Crystal record: Na2MoCl2F4 (C2/m)

This crystal was built from Na2MoF6 (P-31m; itself a constructed crystal) by replacing 33.3% of the F by Cl in an ordered pattern.

The geometry is from r2SCAN (VASP, 520 eV cutoff) under symmetry constraints. Single-point runs followed with the hybrid HSE06 (VASP). Values from PBEsol (GPAW) follow a separate relaxation.

Computing times, on virtual CPUs of a shared Intel Xeon server
Method | k-points | One run
r2SCAN (VASP) | 7×7×7 | not given
r2SCAN (GPAW) | 7×7×7 | 9.8 min on 8 CPUs
PBEsol (GPAW) | 7×7×7 | 3.3 min on 8 CPUs
HSE06 (VASP) | 4×4×4 | not given
One run is the wall time to compute the 9-atom cell from scratch, at fixed geometry with those k-points, plus any analysis of its bands, orbitals and charges, which differs between methods.

An atom moved by 1.2 Å as the cell relaxed, so its bonds may not be those that it was built with. The cell's proportions changed by 122% as it relaxed. The spins were started parallel, and another order may lie lower.

Property | Method and value
Band gap (eV) | r2SCAN gives 0.93, HSE06 gives 2.45, PBEsol gives 0.33
Formation energy (eV/atom) | r2SCAN gives −2.475, PBEsol gives −2.209
Spin moment per atom (μB) | r2SCAN gives 0.22, HSE06 gives 0.22, PBEsol gives 0.22
Volume per atom (Å³) | r2SCAN gives 18.47, PBEsol gives 18.68

In r2SCAN the valence edge is mainly Mo d; the conduction edge is mainly Mo d. PBEsol+DMFT in the program w2dynamics has no result, as its self-consistent loop didn't settle.

data_Na2MoCl2F4
_symmetry_space_group_name_H-M 'C2/m'
_symmetry_Int_Tables_number 12
_cell_length_a 7.897
_cell_length_b 9.144
_cell_length_c 6.006
_cell_angle_alpha 90
_cell_angle_beta 129.93
_cell_angle_gamma 90
loop_
_atom_site_label
_atom_site_fract_x
_atom_site_fract_y
_atom_site_fract_z
F1 0.3756 0.1502 0.2033
Cl1 0.1634 0 0.4264
Na1 0 0.2253 0
Mo1 0 0.5 0.5

Na has 2 Cl at 2.87 and 4 F at 2.30 to 2.47 Å; Mo has 2 Cl at 2.40 and 4 F at 1.94 Å.